Relaxed structures: Fm-3m NaCl(110) on I-42d CuInS2(110)

2 cells of NaCl(110) on 1 of CuInS2(110), with [1-12] along [1-11]; the film is strained by +0.0% and −1.0% in the plane and +0.7% along its normal. The learned potential PET-MAD placed the film on the substrate, for up to three pairs of terminations. DFT then relaxed up to 6 Å on each side of the interface, with the rest of the substrate held and the rest of the film rigid, and the same atoms of each slab alone.

The strained slab of Fm-3m NaCl(110) alone (20 Cl and 20 Na atoms), relaxed in r2SCAN+rVV10:
40
Lattice="6.7768 0 0 -2.3177 6.3681 0 0 0 32" pbc="T T F"
Cl 6.074 0.496 7.077
Cl 1.535 3.673 7.079
Na 3.809 2.081 7.278
Na -0.745 5.268 7.276
Na 0.416 2.089 9.005
Na 2.641 5.268 9.004
Cl 2.687 0.492 9.109
Cl 4.919 3.68 9.11
Cl 6.072 0.495 11.048
Cl 1.525 3.679 11.048
Na 3.797 2.088 11.095
Na -0.748 5.272 11.095
Cl 2.679 0.497 13.04
Na 0.406 2.089 13.04
Cl 4.909 3.681 13.04
Na 2.635 5.273 13.04
Cl 6.068 0.497 15.016
Na 3.794 2.089 15.016
Cl 1.521 3.681 15.016
Na -0.753 5.273 15.016
Cl 2.679 0.497 16.992
Na 0.406 2.089 16.992
Cl 4.909 3.681 16.992
Na 2.635 5.273 16.992
Cl 6.068 0.497 18.968
Na 3.794 2.089 18.968
Cl 1.521 3.681 18.968
Na -0.753 5.273 18.968
Na 0.406 2.089 20.914
Na 2.635 5.273 20.914
Cl 2.682 0.497 20.961
Cl 4.911 3.681 20.961
Cl 6.074 0.496 22.895
Cl 1.526 3.68 22.895
Na 3.804 2.091 22.99
Na -0.744 5.275 22.99
Na 0.41 2.086 24.724
Na 2.639 5.27 24.724
Cl 2.69 0.497 24.923
Cl 4.919 3.681 24.923
